Tetragonal PoAlGaTe4 from first principles

PoAlGaTe4 was modelled from PoAl2S4 (I4/m; itself a constructed crystal) by replacing 50% of the Al by Ga in an ordered pattern, then replacing S by Te.

Method
We optimised the atoms and lattice with plane-wave r2SCAN in our DFT code, keeping the symmetry. We then ran the hybrid HSE06 (our DFT code) on the result. For comparison we relaxed it with PBEsol (VASP) and the machine-learned potential PET-MAD-S 1.6.

Computing times, on virtual CPUs of a shared AMD EPYC server
Method | k-points | One run
r2SCAN (our DFT code) | 5×5×5 | 85 s on 1 CPU
PBEsol (VASP) | 5×5×5 | not given
r2SCAN+D4 (our DFT code) | 5×5×5 | 44 s on 1 CPU
SCAN+rVV10 (VASP) | 5×5×5 | not given
DSH (VASP) | 3×3×3 | not given
HSE06 (our DFT code) | 3×3×3 | 58 s on 2 CPUs
PET-MAD-S 1.6 | n/a | under 1 s on 1 CPU
One run is the wall time to compute the 7-atom cell from scratch, at fixed geometry with those k-points, plus any analysis of its bands, orbitals and charges, which differs between methods. One run of DSH (VASP) leaves out the run for its permittivity.

Spin-orbit coupling is left out of the properties listed below, though the crystal holds Te. Spin-orbit coupling splits the 6p bands of Po by 2 eV or more, so the gaps, masses and densities of states of a method without it are rough.

Structure
{"space_group": "I-4 (No. 82)", "abc_angstrom": [8.272, 8.272, 6.912], "angles": [90, 90, 90], "sites": [["Ga", "2c", 0, 0.5, 0.25], ["Al", "2d", 0.5, 0, 0.25], ["Te", "8g", 0.3319, 0.1754, 0], ["Po", "2a", 0, 0, 0]]}

Al has 4 Te at 2.65 Å; Ga has 4 Te at 2.65 Å; Po has 4 Te at 3.10 Å.

Properties
Band gap (eV): r2SCAN gives 1.63, HSE06 gives 2.02, PBEsol gives 1.18
Formation energy (eV/atom): r2SCAN gives −0.381, PBEsol gives −0.265
Volume per atom (Å³): r2SCAN gives 33.78, PBEsol gives 31.00, PET-MAD-S 1.6 gives 33.43
Mean static permittivity: r2SCAN gives 16.8, PBEsol gives 20.6
Bulk modulus (GPa): PET-MAD-S 1.6 gives 18
Harmonic-mean electron mass (m_e): PBEsol gives 0.198

In r2SCAN the gap is indirect; the valence edge is mainly Po p and Te p.

Stability
At 0 K, r2SCAN finds no imaginary vibration at the zone centre.